Relaxed surfaces of Ga4SnS7 (Pc)

Miller indices refer to the conventional cell with roughly a = 7.3 Å, b = 6.4 Å, c = 12.4 Å, beta = 106.6°. A slab's termination, or an adsorbate's site, needn't be the most stable one. Unless it was free, the lattice is the bulk crystal's, which may come from another functional.

A (010) slab (16 Ga, 28 S and 4 Sn atoms), relaxed in r2SCAN:
48
Lattice="7.3105 0 0 -3.5272 12.005 0 0 0 28.1467" pbc="T T F"
S 1.111 9.294 7.262
Ga 0.652 7.508 8.537
Sn -1.832 9.975 8.542
S -1.463 7.046 8.995
S 2.47 6.481 9.067
S 5.357 0.661 9.211
Ga 1.718 10.321 9.155
S 1.735 0.854 9.261
S 3.589 9.939 10.392
Ga -0.05 0.256 10.53
Ga 3.489 0.289 10.565
S -0.123 9.992 10.564
Ga -1.504 6.174 11.133
S 5.714 3.86 11.202
Ga 2.086 6.041 11.216
S 2.001 3.749 11.306
S 3.935 6.992 12.294
S 0.282 6.687 12.411
Ga 3.89 3.304 12.487
S 0.171 1.004 12.641
S 3.731 1.002 12.71
Sn 0.185 3.805 13.201
S 2.052 9.927 13.536
Ga 5.69 0.125 13.69
Ga 3.926 6.128 14.457
S 3.815 3.925 14.611
Sn -1.578 9.808 14.946
S 1.968 7.004 15.437
S -1.593 7.006 15.505
S 2.046 0.684 15.736
Ga 2.126 9.306 15.659
S 5.698 0.99 15.852
S 0.238 9.751 16.84
Ga 3.85 0.038 16.931
S 3.95 9.863 16.945
Ga 0.259 0.172 17.014
S 1.64 3.989 17.583
Ga -1.814 6.258 17.616
Ga 1.726 6.292 17.581
S 5.353 3.937 17.754
S 3.594 6.663 18.936
S -0.029 6.856 18.886
Ga 3.482 4.318 18.991
S 4.234 0.479 19.08
S 0.301 1.044 19.152
Ga 2.416 1.506 19.61
Sn -0.068 3.973 19.604
S 2.875 3.291 20.885

A (100) slab (16 Ga, 28 S and 4 Sn atoms), relaxed in r2SCAN with the first 16 atoms held:
48
Lattice="6.4197 0 0 0 12.5124 0 0 0 27.5092" pbc="T T F"
Ga 3.691 5.847 11.346
Ga 2.729 12.103 11.346
S 1.563 4.93 11.577
S 4.857 11.186 11.577
S 6.008 2.211 12.451
S 0.412 8.468 12.451
Ga 6.03 0.003 13.093
Ga 0.39 6.26 13.093
S 4.685 5.535 13.355
S 1.735 11.791 13.355
Sn 4.061 2.801 14.154
Sn 2.359 9.057 14.154
S 4.758 0.01 14.97
S 1.661 6.266 14.97
S 6.031 3.243 15.879
S 0.388 9.499 15.879
Sn 3.79 0.673 7.663
Sn 2.629 6.929 7.663
S 1.812 4.57 7.885
S 4.607 10.826 7.885
S 6.101 1.264 8.834
S 0.318 7.52 8.834
Ga 0.536 5.301 9.523
Ga 5.884 11.557 9.523
S 4.801 4.516 9.727
S 1.619 10.772 9.727
S 2.824 1.546 10.224
S 3.595 7.802 10.224
Ga 4.957 2.338 10.473
Ga 1.462 8.594 10.473
Ga 5.995 1.04 16.537
Ga 0.425 7.296 16.537
S 1.718 0.272 16.739
S 4.702 6.528 16.739
S 2.7 3.602 17.165
S 3.72 9.858 17.165
Ga 4.771 4.345 17.536
Ga 1.649 10.601 17.536
Ga 2.786 1.691 18.308
Ga 3.633 7.948 18.308
S 4.92 0.737 18.576
S 1.5 6.993 18.576
Ga 6.3 2.289 19.592
S 5.613 4.328 19.615
Ga 0.119 8.545 19.592
S 0.807 10.584 19.615
S 1.786 1.527 20.314
S 4.634 7.783 20.314
